Relaxed surfaces of Na3Mn6Ga2As6Te2 (P-3m1)

Miller indices refer to the conventional cell with roughly a = 8.4 Å, c = 7.4 Å. A slab's termination, or an adsorbate's site, needn't be the most stable one. Unless it was free, the lattice is the bulk crystal's, which may come from another functional.

A (01-11) slab (24 As, 8 Ga, 24 Mn, 12 Na and 8 Te atoms), relaxed in r2SCAN with the first 18 atoms held:
76
Lattice="11.2445 0 0 -5.1704 15.709 0 0 0 25.3147" pbc="T T F"
As 8.979 3.08 12.071
As -0.754 6.926 12.107
As 0.771 10.935 12.071
As 2.283 14.781 12.107
Mn 9.459 0.611 12.267
Mn 1.252 8.466 12.267
Ga -0.354 4.537 12.55
Ga 2.683 12.391 12.55
Na 7.534 5.907 12.657
Na -0.673 13.762 12.657
Ga 4.179 7.278 12.764
Ga -4.029 15.132 12.764
Mn 2.572 3.349 13.048
Mn 5.609 11.203 13.048
As 3.053 0.88 13.244
As 4.578 4.888 13.208
As 6.09 8.734 13.244
As -3.629 12.743 13.208
Na 1.064 4.053 7.39
As 9.709 2.811 7.901
As -0.004 6.714 7.942
As 1.53 10.604 7.913
As 3.104 14.574 7.958
Mn 7.765 1.276 8.121
Mn -0.462 9.156 8.12
Ga 9.466 5.161 8.208
Ga 1.427 12.94 8.176
Te 7.185 6.057 9.261
Te -0.952 13.878 9.26
As 6.008 1.966 9.748
Mn 7.932 3.454 9.827
As -2.201 9.841 9.767
Mn -0.241 11.299 9.81
Mn 1.321 15.274 9.843
Mn -1.756 7.448 9.874
Mn 2.43 10.134 10.248
Na -3.604 12.546 10.226
Na 3.184 0.931 10.302
Mn -0.609 2.303 10.259
Na 4.651 4.651 10.319
Mn 0.986 6.349 10.304
Na 6.158 8.88 10.263
Mn 4.03 14.212 10.299
Te 1.746 3.708 10.402
Te 4.718 11.599 10.464
As 3.099 7.715 10.602
As -5.112 15.597 10.622
As 0.729 4.072 14.693
As 3.763 11.954 14.712
Te 10.289 0.251 14.913
Te 2.145 8.069 14.851
Na 8.853 3.027 15.013
Mn 2.833 5.455 15.018
Mn 5.877 13.318 15.013
Na 2.218 15.011 14.998
Mn 1.399 1.658 15.057
Na -0.774 7.119 15.09
Mn 4.433 9.535 15.069
Na 0.708 10.787 15.052
Mn -2.623 12.219 15.438
Mn 4.104 0.504 15.485
Mn 5.544 4.392 15.469
Mn 7.105 8.369 15.503
As -2.178 9.826 15.545
As 6.028 1.99 15.564
Te 7.816 5.789 16.056
Te -0.32 13.61 16.052
Ga 5.439 6.726 17.138
Ga -2.6 14.505 17.107
Mn 4.272 2.68 17.192
Mn 7.329 10.511 17.193
As 2.327 1.146 17.414
As 3.763 5.091 17.358
As 5.336 9.063 17.403
As 6.87 12.953 17.374
Na 5.801 15.615 17.924

A (01-11) slab (24 As, 8 Ga, 24 Mn, 12 Na and 8 Te atoms), relaxed in r2SCAN with the first 18 atoms held:
76
Lattice="11.2445 0 0 -5.1704 15.709 0 0 0 25.2076" pbc="T T F"
As 8.979 3.08 12.071
As -0.754 6.926 12.107
As 0.771 10.935 12.071
As 2.283 14.781 12.107
Mn 9.459 0.611 12.267
Mn 1.252 8.466 12.267
Ga -0.354 4.537 12.55
Ga 2.683 12.391 12.55
Na 7.534 5.907 12.657
Na -0.673 13.762 12.657
Ga 4.179 7.278 12.764
Ga -4.029 15.132 12.764
Mn 2.572 3.349 13.048
Mn 5.609 11.203 13.048
As 3.053 0.88 13.244
As 4.578 4.888 13.208
As 6.09 8.734 13.244
As -3.629 12.743 13.208
Na 1.065 4.036 7.421
Na 4.102 11.891 7.421
As 9.701 2.803 7.879
As -0.006 6.708 7.919
As 1.493 10.657 7.879
As 3.031 14.562 7.919
Mn 7.733 1.293 8.07
Mn -0.474 9.148 8.07
Ga 9.457 5.155 8.18
Ga 1.249 13.009 8.18
Te 7.187 6.05 9.252
Te -1.021 13.905 9.252
As 5.968 1.985 9.64
As -2.239 9.84 9.64
Mn 7.928 3.44 9.821
Mn -0.279 11.294 9.821
Mn -1.75 7.449 9.861
Mn 1.287 15.303 9.861
Na 3.178 0.988 10.326
Mn -0.617 2.289 10.252
Na 4.648 4.627 10.327
Mn 0.984 6.36 10.293
Na 6.215 8.842 10.326
Mn 2.42 10.144 10.252
Na -3.559 12.482 10.327
Mn 4.021 14.214 10.293
Te 1.726 3.724 10.398
Te 4.763 11.578 10.398
As 3.092 7.729 10.595
As -5.116 15.583 10.595
As 0.724 4.075 14.687
As 3.761 11.93 14.687
Te 10.333 0.225 14.841
Te 2.126 8.079 14.841
Mn 2.834 5.457 15.01
Mn 5.871 13.312 15.01
Mn 1.387 1.663 15.053
Na 8.888 2.974 15.094
Na -0.786 7.099 15.118
Mn 4.424 9.517 15.053
Na 0.681 10.829 15.094
Na 2.251 14.953 15.118
Mn 4.067 0.493 15.5
As 6.01 1.966 15.517
Mn 5.543 4.367 15.463
Mn 7.104 8.348 15.5
As -2.198 9.82 15.517
Mn -2.664 12.222 15.463
Te 7.809 5.77 16.054
Te -0.399 13.625 16.054
Ga 5.423 6.702 17.112
Ga -2.784 14.556 17.112
Mn 4.264 2.652 17.181
Mn 7.301 10.506 17.181
As 3.751 5.069 17.337
As 6.788 12.923 17.337
As 2.273 1.185 17.372
As 5.31 9.04 17.372

A (01-12) slab (24 As, 8 Ga, 24 Mn, 12 Na and 8 Te atoms, net moment 0.9 μB), relaxed in r2SCAN with the first 38 atoms held:
76
Lattice="8.2247 0 0 0 16.6171 0 0 0 30.4879" pbc="T T F"
Ga 0 3.094 12.088
As 2.055 4.429 12.115
As 6.17 4.429 12.115
Mn 4.112 2.969 12.307
Na 2.056 9.78 12.496
Na 6.169 9.78 12.496
Mn 0 16.59 12.686
As 2.058 15.131 12.878
As 6.167 15.131 12.878
Ga 4.112 16.466 12.905
Te 0 7.749 13.611
As 4.112 7.771 13.844
Mn 2.172 6.146 13.96
Mn 6.052 6.146 13.96
Na 4.112 13.039 14.192
Mn 2.172 3.316 14.424
Mn 6.052 3.316 14.424
As 4.112 1.691 14.54
Te 0 1.713 14.773
Ga 4.112 9.613 15.479
As 2.058 10.948 15.506
As 6.167 10.948 15.506
Mn 0 9.489 15.698
Na 2.056 16.299 15.887
Na 6.169 16.299 15.887
Mn 4.112 6.493 16.077
As 2.055 5.033 16.269
As 6.17 5.033 16.269
Ga 0 6.368 16.296
Te 4.112 14.268 17.002
As 0 14.29 17.235
Mn 1.94 12.665 17.351
Mn 6.285 12.665 17.351
Na 0 2.942 17.583
Mn 1.94 9.836 17.815
Mn 6.285 9.836 17.815
As 0 8.211 17.93
Te 4.112 8.233 18.164
Na 4.168 16.116 7.637
As 6.256 14.416 8.694
As 2.025 14.463 8.723
Mn 0.036 12.973 9.087
Ga 4.133 13.514 9.29
Na 1.956 3.09 9.548
Te 4.235 1.294 10.091
As 0.025 1.215 10.452
Mn 6.319 16.196 10.561
Mn 2.041 16.26 10.595
Na 8.165 6.167 11.097
As 0.02 11.612 11.095
Te 4.123 11.611 11.104
Mn 1.872 13.291 11.172
Mn 6.384 13.276 11.172
As 2.059 0.823 18.835
As 6.203 0.834 18.807
Mn 4.137 16.019 19.047
Ga 0.016 16.062 18.952
Na 2.153 6 19.09
Na 6.091 6.005 19.084
Mn 8.22 13.079 19.505
As 1.995 11.554 19.624
As 6.173 11.562 19.633
Ga 4.056 12.821 19.714
As 4.13 3.92 20.189
Mn 2.128 2.59 20.587
Mn 6.128 2.58 20.572
Te 0.012 4.336 20.688
Mn 6.124 16.312 21.125
Mn 2.207 16.344 21.172
As 4.14 14.746 21.267
Te 0.075 14.759 21.653
Na 6.044 12.769 22.284
Mn 4.138 2.799 22.443
Ga 0.017 2.296 22.524
As 6.117 1.421 22.976
As 2.149 1.457 23.014

A (0001) slab (24 As, 8 Ga, 24 Mn, 12 Na and 8 Te atoms, net moment 0.2 μB), relaxed in r2SCAN:
76
Lattice="8.2247 0 0 0 14.6977 0 0 0 30.1552" pbc="T T F"
Na 5.972 11.291 7.817
Na 1.941 3.646 7.886
Na 8.162 7.122 7.883
Te 0.084 9.82 9.084
Te 4.215 2.308 9.211
As 2.05 6.057 9.521
As 4.137 9.871 9.54
As 0.014 2.475 9.611
As 6.122 6.128 9.578
As 2.007 13.507 9.63
As 6.163 13.46 9.635
Ga 4.042 12.288 10.132
Ga 8.156 4.871 10.185
Mn 2.153 8.501 10.312
Mn 6.287 1.125 10.428
Mn 2.051 1.179 10.439
Mn 4.123 4.786 10.357
Mn 6.18 8.569 10.37
Mn 0.005 12.199 10.417
Mn 2.185 6.165 12.076
Mn 6.016 6.217 12.111
Mn 4.129 9.769 12.083
Mn 0.028 2.371 12.165
Mn 6.293 13.517 12.164
Mn 1.927 13.554 12.159
Ga 4.139 2.403 12.315
Ga 0.015 9.754 12.397
As 4.112 4.786 12.941
As 2.069 8.548 12.883
As 6.184 8.581 12.944
As 2.106 1.221 13.006
As 6.171 1.206 12.988
As 0.014 12.126 12.988
Te 8.214 4.93 13.116
Te 4.102 12.261 13.173
Na 2.061 3.641 15.075
Na 6.173 3.619 15.08
Na 0.024 7.301 15.068
Na 2.062 10.966 15.079
Na 6.174 10.992 15.076
Na 4.136 14.656 15.087
Te 4.101 2.33 17.039
Te 8.214 9.697 16.982
As 6.218 6.038 17.149
As 0 2.474 17.214
As 2.059 6.054 17.167
As 4.126 9.831 17.167
As 2.071 13.377 17.211
As 6.181 13.409 17.272
Ga 0.026 4.856 17.84
Ga 4.128 12.203 17.758
Mn 1.904 1.043 18.045
Mn 4.14 4.888 17.99
Mn 2.18 8.441 17.991
Mn 6.04 8.404 17.996
Mn 6.297 1.094 18.079
Mn 0.016 12.188 18.072
Mn 2.175 6.135 19.727
Mn 6.163 6.081 19.717
Mn 4.117 9.759 19.738
Mn 0.011 2.474 19.799
Mn 2.068 13.388 19.785
Mn 6.266 13.456 19.843
Ga 4.044 2.388 19.97
Ga 8.154 9.669 20.023
As 4.127 4.784 20.544
As 2.051 8.497 20.52
As 6.119 8.451 20.525
As 2.01 1.132 20.578
As 6.162 1.202 20.634
As 0.025 12.087 20.616
Te 0.103 4.952 20.944
Te 4.196 12.137 21.072
Na 4.05 0.138 22.273
Na 6.053 3.614 22.269
Na 1.859 10.666 22.339
